Relaxed structures: amorphous C36H35B29 at 1.654 g/cm³

A learned potential made each cell by melting and quenching, and DFT then relaxed it at 0 K.

A cell of the glass, at a fixed density (B38C47H46), relaxed in r2SCAN+rVV10:
131
Lattice="10.085 0 0 0 10.085 0 0 0 10.085" pbc="T T T"
B 6.36 2.56 0.045
H 5.221 4.447 0.035
H 0.223 5.813 0.098
B 9.828 1.896 0.168
H 1.378 4.001 0.295
H 1.679 8.645 0.314
B 6.333 8.395 0.362
C 2.398 3.648 0.492
H 8.211 9.781 0.6
C 6.058 9.917 0.597
C 2.999 6.096 0.704
B 8.39 6.498 0.93
H 9.433 8.588 0.858
C 7.399 3.413 0.99
H 2.335 0.821 1.092
C 3.207 4.776 1.074
C 9.835 5.984 1.065
B 0.11 0.57 1.248
H 2.286 2.869 1.263
C 9.047 9.532 1.262
C 3.655 7.181 1.368
C 1.817 8.856 1.383
H 6.769 4.178 1.456
H 9.738 5 1.538
C 1.589 0.251 1.679
H 0.416 6.55 1.709
C 9.56 2.016 1.799
C 6.23 7.668 1.787
C 5.703 0.062 1.92
B 8.042 2.43 1.937
H 0.123 2.909 1.85
H 1.031 8.299 1.895
C 3.116 8.351 1.853
C 7.445 6.817 2.124
B 4.927 6.87 2.124
H 5.446 1.06 2.277
H 1.288 4.634 2.316
B 3.932 4.685 2.4
C 8.51 9.312 2.665
H 7.399 1.922 2.778
B 5.669 8.881 2.809
H 3.912 3.347 2.987
B 3.817 9.039 3.032
C 7.342 5.85 3.116
B 7.4 8.271 3.053
B 1.958 0.729 3.173
B 9.861 1.242 3.232
C 4.722 5.741 3.173
H 8.244 5.284 3.339
B 1.673 4.689 3.409
H 10.024 7.419 3.473
C 8.98 0.055 3.626
C 3.247 0.174 3.811
B 3.129 3.761 3.915
C 0.998 1.673 4.022
B 3.186 5.495 4.003
B 6.06 5.689 3.96
H 1.433 8.222 3.974
H 5.816 2.489 4.072
B 1.522 3.165 4.239
C 0.711 7.447 4.242
H 7.273 3.469 4.285
H 9.458 4.461 4.341
B 4.752 8.37 4.274
C 6.494 8.537 4.343
B 1.399 6.051 4.494
B 0.502 4.543 4.687
H 8.737 9.966 4.675
C 6.614 2.745 4.775
H 6.716 9.504 4.798
H 7.215 1.84 4.938
C 3.537 0.418 5.153
H 0.215 7.792 5.156
B 3.779 4.542 5.32
B 5.889 7.47 5.403
B 1.448 1.874 5.497
B 2.892 3.036 5.52
C 6.31 5.953 5.472
H 7.377 5.865 5.716
B 2.684 5.986 5.68
H 8.776 3.705 5.846
C 4.494 7.943 5.79
C 2.898 1.489 5.958
B 1.242 3.557 6.01
B 5.397 4.747 5.964
C 6.051 3.271 6.069
B 4.064 9.433 6.139
B 1.049 5.314 6.162
H 5.305 2.56 6.418
C 3.568 6.977 6.497
B 2.622 4.436 6.627
C 8.306 4.004 6.767
B 4.109 5.533 6.804
H 9.451 6.664 6.821
C 7.032 3.654 7.099
C 10.049 5.852 7.26
H 3.056 7.415 7.355
H 0.058 9.949 7.362
B 2.844 1.069 7.462
B 0.87 2.785 7.611
C 3.81 9.914 7.618
H 6.858 1.34 7.652
H 4.77 0.359 7.765
C 9.086 4.749 7.798
H 4.522 2.486 7.862
B 3.651 4.517 8.041
H 0.489 6.301 8.116
H 6.766 9.712 8.12
C 9.844 3.523 8.273
H 6.347 7.365 8.322
H 1.24 9.059 8.281
H 3.742 9.206 8.449
C 0.357 9.703 8.393
C 7.002 0.637 8.475
C 1.889 1.852 8.461
B 6.69 4.143 8.497
H 8.067 0.657 8.715
C 4.25 3.166 8.665
H 3.549 5.414 8.823
H 9.636 9.11 8.827
C 7.961 5.021 8.972
B 0.744 0.972 9.102
H 5.107 1.085 9.338
B 2.87 2.877 9.27
C 6.78 7.357 9.331
C 5.486 3.655 9.411
C 9.289 3.074 9.49
C 6.14 1.004 9.705
C 7.651 6.349 9.669
C 8.229 3.874 9.922
H 2.206 6.313 10.074

A cell of the glass, at a fixed density (B38C47H46), relaxed in r2SCAN+rVV10:
131
Lattice="10.085 0 0 0 10.085 0 0 0 10.085" pbc="T T T"
H 0.286 0.375 0.029
H 1.586 1.748 0.126
C 6.254 3.157 0.096
B 1.046 7.712 0.145
C 8.321 8.324 0.243
C 7.108 2.026 0.337
B 5.781 5.831 0.303
B 9.596 3.028 0.45
H 7.288 8.05 0.43
H 4.452 7.591 0.55
H 3.163 2.313 0.679
C 4.537 6.542 0.819
C 6.4 4.45 0.889
C 8.426 2.183 0.996
H 7.459 4.61 1.168
B 2.038 6.255 1.335
H 0.806 9.568 1.321
C 0.503 5.287 1.364
C 9.109 8.369 1.371
C 0.485 8.52 1.412
C 0.026 3.982 1.57
H 6.727 9.685 1.613
C 3.521 6.149 1.817
H 5.909 4.253 1.865
B 6.952 0.727 1.951
C 8.432 1.312 2.114
H 3.734 5.156 2.253
H 8.599 8.244 2.329
H 1.695 1.922 2.414
H 4.305 9.912 2.398
C 0.89 6.163 2.491
B 1.154 7.691 2.539
H 0.742 0.546 2.714
C 4.492 0.762 2.916
C 5.816 1.314 2.851
C 9.662 3.642 2.975
B 3.636 7.27 3.033
B 9.483 0.996 3.235
H 5.76 6.751 3.191
C 1.192 1.461 3.269
B 8.524 2.603 3.251
H 1.215 5.619 3.381
C 2.367 8.128 3.454
H 9.63 4.507 3.627
H 3.984 2.749 3.655
C 0.1 2.413 3.821
C 5.015 7.248 3.822
C 6.028 2.291 3.872
H 9.335 0.083 3.98
B 3.582 1.361 3.97
H 5.359 8.279 3.967
H 2.35 7.237 4.164
H 7.498 6.85 4.336
C 2.127 0.934 4.434
C 7.431 2.517 4.425
B 5.189 0.944 4.506
C 4.76 2.62 4.54
H 2.428 4.16 4.507
B 2.203 9.327 4.559
H 8.907 5.904 4.651
H 7.66 1.515 4.825
C 7.941 6.194 5.098
C 5.06 6.528 5.216
H 6.662 9.547 5.178
B 4.487 4.025 5.282
C 5.514 5.095 5.262
H 1.128 8.971 5.26
B 0.26 2.659 5.405
B 7.026 4.917 5.35
C 2.923 4.366 5.479
C 5.83 0.04 5.6
H 9.984 3.844 5.581
H 3.047 9.06 5.554
C 7.595 3.431 5.693
B 2.691 5.815 5.747
H 4.03 6.628 5.684
B 1.564 1.641 5.846
H 5.621 7.167 5.915
H 9.321 7.93 5.925
H 9.31 0.442 6.038
H 5.139 9.42 6.066
H 0.891 6.658 6.215
B 1.967 8.557 6.244
C 1.95 6.951 6.314
B 8.476 7.144 6.258
H 6.234 0.656 6.41
H 6.865 3.034 6.425
B 9.031 3.197 6.411
H 3.51 1.646 6.523
B 9.898 1.35 6.563
B 2.014 3.454 6.58
H 9.218 6.278 6.995
C 2.64 2 7.086
H 7.953 8.972 7.149
B 1.37 0.837 7.393
H 6.963 5.052 7.49
C 1.655 9.36 7.519
B 0.932 4.333 7.687
C 7.725 8.032 7.661
C 9.559 3.78 7.809
B 2.321 6.556 7.885
B 8.452 6.579 7.957
H 3.514 4.144 8.104
C 0.1 1.284 8.227
H 8.994 4.554 8.282
C 7.318 5.584 8.384
C 1.239 5.684 8.519
C 3.687 7.02 8.475
B 6.334 7.874 8.462
B 3.164 1.803 8.597
C 3.958 8.434 8.616
C 4.404 4.303 8.722
B 0.617 8.781 8.659
C 5.243 9.009 8.72
B 2.648 9.257 8.732
C 4.675 1.489 8.833
B 0.229 7.009 8.849
B 8.903 7.98 8.848
B 9.861 2.657 8.854
B 4.664 5.852 8.887
C 5.538 0.377 8.979
C 6.221 6.417 8.994
H 7.609 4.798 9.071
C 9.891 0.084 9.157
B 5.115 3.026 9.18
B 6.958 0.674 9.614
B 8.425 9.827 9.566
H 2.527 9.976 9.688
H 2.148 3.378 9.808
C 2.46 2.332 9.924
B 0.974 5.996 10.058

A cell of the glass, at a fixed density (B38C48H46), relaxed in r2SCAN+rVV10:
132
Lattice="10.1243 0 0 0 10.1243 0 0 0 10.1243" pbc="T T T"
C 4.987 1.374 0.043
H 9.31 8.094 0.065
H 0.316 5.398 0.196
B 2.566 8.883 0.184
C 2.309 7.374 0.484
H 0.14 9.47 0.481
B 2.536 0.533 0.582
H 8.235 0.931 0.564
B 6.332 2.06 0.617
C 7.088 6.912 0.807
C 3.863 1.314 0.949
C 9.942 8.514 0.868
B 3.236 3.706 1.232
H 3.063 7.081 1.237
B 0.897 7.436 1.169
H 0.499 1.031 1.268
H 1.932 3.494 1.349
H 8.405 3.934 1.424
C 1.444 1.066 1.81
C 6.261 2.971 1.876
H 8.144 9.026 1.949
B 2.331 9.751 1.933
H 9.049 1.916 2.021
C 3.687 2.214 2.003
B 7.377 4.024 2.048
H 0.247 5.457 1.967
B 7.695 6.412 2.108
C 9.137 8.608 2.153
B 2.135 2.495 2.308
B 4.772 3.274 2.312
H 4.43 5.519 2.275
C 0.278 6.503 2.294
H 5.367 0.177 2.35
C 3.924 4.57 2.48
B 6.961 1.719 2.644
C 9.012 7.13 2.586
C 8.506 1.748 2.953
C 7.198 5.236 3.006
C 6.14 0.465 3.066
C 2.82 9.062 3.121
B 0.999 0.165 3.216
H 0.744 3.985 3.246
H 2.345 5.911 3.161
C 9.828 9.375 3.318
H 6.79 9.724 3.252
H 6.173 5.3 3.375
B 1.327 6.517 3.439
H 8.74 2.653 3.539
C 1.67 3.462 3.538
B 2.864 4.583 3.725
H 8.852 7.068 3.666
B 8.957 0.51 3.809
H 7.885 5.138 3.862
B 2.573 7.966 4.092
B 3.807 9.402 4.265
B 5.417 0.858 4.436
B 10.016 8.301 4.494
C 1.253 0.807 4.588
B 3.845 0.992 4.603
B 1.365 2.539 4.733
C 1.169 7.381 4.727
H 5.007 3.626 4.902
C 3.852 8.014 4.984
C 2.496 1.389 5.133
H 7.871 8.166 5.076
C 8.7 0.647 5.316
H 7.463 2.445 5.265
B 3.512 5.191 5.266
B 0.044 1.264 5.417
C 8.865 8.076 5.544
C 4.808 4.361 5.701
C 6.207 0.737 5.807
C 7.552 1.511 5.838
H 5.744 4.919 5.834
B 4.178 7.059 6.043
H 6.401 9.795 5.987
B 1.269 6.478 6.095
B 2.513 7.848 6.058
H 1.217 9.47 6.108
C 0.573 2.475 6.181
B 8.974 9.499 6.206
B 2.092 2.27 6.362
C 2.776 6.16 6.491
C 8.966 6.968 6.478
H 5.554 1.053 6.634
H 10.096 3.276 6.59
H 2.778 9.833 6.643
H 2.382 4.035 6.839
C 1.968 9.108 6.825
H 7.793 1.838 6.859
C 10.102 6.322 6.919
B 4.449 3.545 7.001
H 8.017 6.718 6.952
C 2.96 3.192 7.276
C 4.899 6.949 7.453
H 5.892 6.514 7.615
H 7.111 8.96 7.641
H 6.45 2.826 7.735
H 4.021 8.899 7.749
C 9.083 9.721 7.724
B 3.677 5.974 7.839
H 7.808 5.072 7.941
C 5.567 3.33 8.127
H 6.549 1.062 8.174
C 4.725 8.217 8.205
C 7.766 9.626 8.199
B 1.447 9.721 8.175
H 0.286 3.424 8.348
H 5.898 4.36 8.327
B 9.889 5.707 8.33
C 0.028 0.075 8.438
B 2.477 3.403 8.738
H 3.44 0.148 8.824
C 8.396 5.401 8.81
C 7.028 0.476 8.99
C 0.99 3.748 9.115
C 3.611 5.326 9.295
C 5.378 8.648 9.331
C 2.48 10.01 9.274
H 9.938 0.571 9.381
B 4.786 2.845 9.359
C 0.89 5.315 9.395
B 5.611 0.054 9.527
H 8.263 2.246 9.537
H 8.435 4.538 9.495
B 7.589 6.47 9.607
B 2.239 6.059 9.684
C 3.592 3.769 9.81
H 4.474 5.777 9.804
B 6.435 7.701 9.934
C 7.608 1.479 9.976
H 0.67 3.233 10.03

A cell of the glass, at a fixed density (B38C47H46), relaxed in r2SCAN+rVV10:
131
Lattice="10.085 0 0 0 10.085 0 0 0 10.085" pbc="T T T"
C 4.061 2.115 0.319
H 7.825 3.483 0.335
B 1.85 3.551 0.413
B 0.413 4.819 0.441
B 9.437 0.896 0.551
C 5.553 8.531 0.609
B 3.972 8.862 0.652
B 0.085 9.174 0.691
C 8.616 9.632 0.675
B 6.087 6.83 1.007
H 3.989 6.188 1.141
C 7.541 6.362 1.186
C 7.665 3.315 1.402
B 0.817 0.717 1.604
H 7.687 2.242 1.597
H 6.648 3.663 1.636
C 10.068 3.987 1.59
H 9.569 1.34 1.698
C 1.098 3.157 1.692
H 2.11 6.345 1.748
B 6.194 9.392 1.723
B 4.299 1.805 1.841
H 3.172 4.572 1.91
C 4.79 6.394 1.859
C 7.793 9.5 1.924
B 4.803 7.966 1.976
H 7.659 8.391 2.104
C 3.441 8.961 2.127
C 0.742 9.287 2.185
C 8.746 4.061 2.256
B 1.983 8.399 2.393
C 1.37 1.965 2.498
B 7.973 5.476 2.467
B 3.777 0.361 2.589
H 0.616 6.723 2.601
B 5.481 0.633 2.679
C 1.71 6.831 2.653
C 3.778 4.393 2.803
B 2.879 1.822 2.919
C 4.883 5.385 2.856
C 3.983 2.925 3.044
C 8.41 0.007 3.136
H 8.853 3.534 3.2
B 4.833 9.167 3.179
H 0.717 1.945 3.386
B 9.819 9.427 3.362
H 6.355 2.368 3.472
H 3.12 0.846 3.751
C 6.343 1.311 3.766
H 4.678 2.779 3.868
C 2.154 6.107 3.893
H 7.068 8.184 3.853
C 7.776 0.926 3.958
H 7.234 3.386 4.003
C 3.107 5.138 4.015
C 7.487 5.796 3.975
B 5.93 5.4 4.059
H 4.838 8.787 4.307
H 0.131 5.598 4.639
B 7.279 7.258 4.551
H 9.213 7.878 4.618
H 1.448 3.354 4.809
C 9.907 8.726 4.779
C 7.742 3.407 4.971
B 8.379 1.857 5.067
B 1.118 6.15 5.07
B 8.05 4.899 5.214
B 6.114 1.452 5.393
B 3.733 4.7 5.384
H 2.35 10.006 5.419
H 9.469 1.69 5.522
H 1.978 1.811 5.526
C 5.198 5.249 5.455
H 9.319 9.366 5.472
H 5.057 6.343 5.588
C 1.849 2.882 5.706
B 0.971 8.247 5.69
H 3.087 8.453 5.792
C 7.042 2.534 5.919
C 2.229 9.112 6.038
C 7.206 7.544 6.073
H 4.832 9.776 6.066
C 3.09 3.558 6.218
H 5.816 4.936 6.3
C 5.228 0.647 6.422
H 6.727 8.476 6.383
H 1.08 2.945 6.49
C 0.981 6.823 6.473
C 8.449 5.477 6.647
H 7.069 2.802 6.971
H 3.888 6.047 6.951
B 9.933 5.93 7.065
C 7.681 6.735 7.057
B 4.068 1.371 7.25
C 3.844 2.908 7.198
H 5.91 0.368 7.253
H 9.037 2.101 7.372
H 8.213 4.689 7.383
H 9.067 0.378 7.637
B 2.036 7.148 7.647
H 4.719 8.153 7.629
B 2.418 9.429 7.595
C 3.458 6.449 7.857
C 3.061 0.62 8.139
C 8.882 1.34 8.127
H 7.817 1.354 8.398
B 3.527 3.736 8.469
C 0.328 5.475 8.472
C 4.382 7.542 8.485
B 7.417 7.049 8.589
H 9.951 9.028 8.597
H 6.722 8.145 8.71
C 1.89 8.311 8.711
C 3.155 5.258 8.8
B 1.643 5.028 9.168
H 8.394 7.637 9.232
B 2.422 1.253 9.339
C 9.752 1.598 9.315
B 3.305 8.415 9.289
C 0.712 9.059 9.294
H 10.047 2.64 9.375
H 6.354 4.85 9.398
B 5.733 7.457 9.387
H 4.881 1.845 9.729
C 3.026 2.876 9.733
H 3.718 5.374 9.74
C 9.763 5.794 9.664
B 6.728 5.929 9.736
B 0.917 0.6 9.8
H 8.064 9.386 9.859
B 8.416 6.51 10

A cell of the glass, at a fixed density (B38C47H46), relaxed in r2SCAN+rVV10:
131
Lattice="10.085 0 0 0 10.085 0 0 0 10.085" pbc="T T T"
C 1.623 1.185 0.011
C 2.753 2.143 0.119
B 2.685 3.627 0.148
B 4.234 1.974 0.208
C 5.679 2.333 0.206
H 9.661 3.518 0.212
H 2.016 9.115 0.218
H 0.843 7.55 0.39
H 6.974 4.026 0.529
B 3.05 6.507 0.478
B 3.684 4.868 0.551
C 7.267 7.602 0.632
B 6.661 1.21 0.725
H 8.696 2.055 0.926
H 1.207 1.073 1.036
B 8.824 7.67 0.97
C 5.335 0.028 1.249
C 8.026 1.404 1.489
H 8.569 0.466 1.647
B 6.065 7.599 1.631
B 5.108 1.533 1.652
C 4.065 5.812 1.655
H 9.361 4.998 1.846
H 6.146 5.41 1.874
B 2.034 6.713 1.874
H 1.307 4.57 2
C 5.46 6.225 2.098
C 5.279 8.919 2.112
H 7.885 1.885 2.465
C 9.144 7.85 2.524
H 7.797 4.538 2.567
C 1.716 5.36 2.638
C 1.708 8.077 2.564
C 8.733 5.083 2.733
H 5.008 1.938 2.765
H 8.421 8.639 2.806
B 3.251 5.157 2.856
C 0.417 8.429 2.938
B 2.854 9.153 2.861
H 3.208 1.387 2.954
C 2.516 0.56 3.079
C 4.342 8.68 3.135
H 5.936 3.903 3.187
B 8.436 6.552 3.212
H 9.219 4.522 3.547
H 1.115 5.443 3.541
B 4.832 6.261 3.54
H 8.567 0.532 3.944
C 1.432 0.652 3.893
H 1.488 3.397 3.925
B 0.33 9.671 3.863
B 5.362 4.072 4.224
C 4.07 4.954 4.161
H 6.839 5.583 4.247
C 4.633 7.674 4.196
H 6.636 9.929 4.245
C 7.282 6.578 4.347
B 6.264 7.767 4.5
H 2.891 2.705 4.598
C 9.225 0.118 4.727
B 1.011 1.736 4.94
C 1.873 3.002 4.884
C 6.851 9.128 4.963
H 9.121 2.259 5.128
H 6.397 2.418 5.053
H 0.854 6.817 5.142
B 8.371 9.057 5.33
H 2.866 9.808 5.313
B 3.103 5.167 5.379
C 5.999 3.362 5.471
B 3.665 7.663 5.468
C 9.686 1.4 5.56
B 8.109 6.536 5.692
H 6.267 9.419 5.843
C 1.989 4.138 5.858
C 2.913 8.927 5.939
H 4.676 1.083 5.972
B 0.346 7.303 6.108
H 5.206 3.055 6.162
C 8.947 7.81 6.153
C 3.353 6.38 6.312
B 7.191 3.884 6.439
C 8.129 5.231 6.546
H 4.311 5.968 6.683
H 6.676 1.231 6.809
B 0.836 4.762 6.769
C 4.244 0.822 6.947
H 3.245 1.267 6.925
B 1.746 8.771 6.892
B 4.059 9.352 6.999
B 9.127 1.463 7.07
H 1.103 9.801 7.138
C 2.733 3.796 7.216
C 9.46 4.943 7.236
H 3.83 3.829 7.257
C 7.943 2.841 7.445
B 2.204 6.367 7.384
C 7.501 1.436 7.476
H 2.425 2.8 7.546
C 1.15 7.485 7.515
C 7.034 5.15 7.601
H 6.22 5.872 7.593
H 4.824 1.316 7.729
B 8.823 8.128 7.695
C 4.915 8.344 7.718
B 6.278 8.65 7.858
C 1.998 4.9 8.01
H 9.559 5.684 8.044
H 4.555 7.357 7.967
B 9.155 3.602 8.087
B 8.191 0.368 8.252
C 7.64 8.928 8.288
C 9.698 0.717 8.48
B 7.089 3.917 8.452
C 0.033 7.97 8.526
B 0.583 9.537 8.581
H 2.84 9.86 8.978
H 5.633 0.264 9.183
B 1.335 4.045 9.218
B 0.336 1.75 9.323
C 0.012 3.293 9.31
B 2.508 5.182 9.549
C 1.883 9.863 9.516
C 6.269 3.669 9.844
H 5.482 4.459 9.822
B 7.028 8.798 9.76
H 9.891 6.29 9.91
H 3.556 7.385 9.923
C 9.975 7.398 9.971
H 7.277 6.694 10.073
C 6.083 9.95 10.076

A cell of the glass, at a fixed density (B38C47H46), relaxed in r2SCAN+rVV10:
131
Lattice="10.085 0 0 0 10.085 0 0 0 10.085" pbc="T T T"
C 1.773 6.085 0.038
H 0.381 9.59 0.031
H 0.643 2.72 0.15
C 4.952 3.579 0.16
C 3.418 3.819 0.2
H 5.481 4.507 0.43
H 9.704 6.469 0.439
H 4.395 6.03 0.54
B 3.617 9.929 0.506
B 0.241 1.66 0.57
H 6.54 6.949 0.697
C 6.745 0.498 0.888
C 4.611 8.834 0.871
B 6.156 9.159 0.932
H 5.196 2.89 0.977
C 2.176 0.234 1.06
H 5.912 1.187 1.114
H 3.151 3.964 1.254
C 6.86 7.818 1.286
B 2.44 6.499 1.363
H 7.939 7.744 1.391
H 0.023 8.153 1.424
H 2.372 1.215 1.546
H 0.76 4.496 1.462
C 3.993 6.297 1.525
C 9.24 1.775 1.699
B 7.776 1.188 1.775
B 4.716 7.622 1.856
H 1.814 9.682 1.866
H 4.253 5.476 2.199
B 0.311 7.375 2.29
C 0.455 4.204 2.455
B 9.293 3.181 2.552
C 1.781 7.164 2.666
C 6.057 7.847 2.69
H 4.623 3.223 2.83
H 2.39 8.069 2.803
H 8.341 8.707 2.781
H 6.012 8.937 2.949
B 9.018 0.983 3.08
H 0.513 9.788 3.122
B 1.247 3.215 3.183
C 7.429 1.251 3.308
B 9.325 6.872 3.468
C 8.271 3.516 3.606
H 2.998 5.616 3.645
H 6.729 0.503 3.669
C 8.386 8.119 3.698
B 0.872 5.033 3.793
C 2.033 6.118 3.76
C 9.959 0.103 3.938
C 7.259 2.565 3.871
C 4.493 2.902 3.864
B 6.973 7.476 3.898
H 4.066 9.581 3.889
C 1.751 2.213 4.087
B 3.295 1.886 4.225
C 3.529 0.22 4.501
B 5.907 2.746 4.649
C 8.363 4.643 4.588
C 9.476 5.728 4.587
B 9.369 8.872 4.643
B 0.842 1.055 4.675
H 4.867 5.004 4.703
H 2.107 6.611 4.729
H 7.384 5.068 4.812
C 1.424 3.659 4.868
C 4.79 3.941 4.923
H 6.663 6.844 4.854
H 2.387 3.976 5.268
B 4.296 1.107 5.438
H 3.403 2.053 5.612
B 2.488 9.869 5.55
B 8.888 3.707 5.727
B 0.454 5.17 5.767
H 3.153 7.734 5.841
C 0.321 3.591 5.874
C 5.586 1.695 5.973
B 9.404 6.644 6.019
C 9.781 8.146 5.957
H 5.367 8.518 6
C 1.27 0.683 6.071
B 5.203 3.323 6.227
C 2.524 8.53 6.257
C 6.66 1.125 6.678
B 1.103 8.005 6.672
C 6.204 8.496 6.701
H 0.61 3.096 6.784
H 9.198 8.635 6.766
C 8.094 3.463 7.017
B 1.327 5.688 7.189
B 6.911 9.736 7.161
C 0.71 0.791 7.306
H 5.441 6.674 7.337
H 3.237 1.034 7.374
H 9.784 1.209 7.37
H 2.668 3.855 7.399
B 6.823 4.471 7.356
B 7.455 2.182 7.454
C 9.072 6.079 7.493
C 6.377 7.229 7.465
C 5.383 3.98 7.625
B 7.374 6.073 7.571
B 3.128 8.94 7.663
H 4.669 4.789 7.794
B 8.308 4.779 7.818
H 3.925 7.004 7.866
C 1.136 7.142 7.942
C 2.043 4.518 8.005
C 3.071 0.333 8.204
H 1.224 3.843 8.335
C 10.079 6.423 8.431
B 6.195 8.526 8.466
B 1.541 0.509 8.567
C 3.59 7.751 8.612
C 7.499 9.52 8.599
C 6.914 2.115 8.909
B 5.678 3.122 8.921
H 8.395 8.956 8.876
H 5.043 0.509 8.978
B 2.255 7.096 9.007
C 4.025 0.676 9.322
B 2.559 4.846 9.441
B 4.776 8.355 9.399
B 7.085 0.663 9.473
H 3.957 1.738 9.525
H 7.587 2.719 9.565
C 0.238 5.897 9.813
H 9.976 4.861 9.908
H 2.918 2.878 10.013
C 1.018 0.405 10.055
